Relaxed structures: LiSrIn3P4

The amount of Cd in LiSrIn3P4 was varied, by putting it in place of one In atom in cells of 36 and 18 atoms. In each cell the atoms and the lattice relaxed.

Cd substituting for In in LiSrIn3P4 (P-43m), 8.33% Cd, relaxed in PBEsol (VASP):
{"group": "I-42m", "cell": {"a": 12.253, "c": 12.394}, "sites": [["Cd", "2a", 0, 0, 0], ["In", "2b", 0, 0, 0.5], ["In", "4c", 0, 0.5, 0], ["In", "16j", 0.0027, 0.2497, 0.7482], ["Li", "4d", 0, 0.5, 0.25], ["Li", "4e", 0, 0, 0.2507], ["P", "8i", 0.1156, 0.1156, 0.8628], ["P", "8i", 0.1169, 0.1169, 0.3675], ["P", "16j", 0.1143, 0.3825, 0.1337], ["Sr", "8i", 0.2474, 0.2474, 0.9997]]}

Cd substituting for In in LiSrIn3P4 (P-43m), 16.7% Cd, spin-polarized, relaxed in PBEsol (VASP):
{"group": "I-4m2", "cell": {"a": 8.609, "c": 12.55}, "sites": [["Cd", "2c", 0, 0.5, 0.25], ["In", "2d", 0, 0.5, 0.75], ["In", "8g", 0.2482, 0.2482, 0], ["Li", "4f", 0, 0.5, 0.5025], ["P", "8i", 0, 0.2659, 0.6165], ["P", "8i", 0, 0.2708, 0.1142], ["Sr", "4e", 0, 0, 0.2466]]}
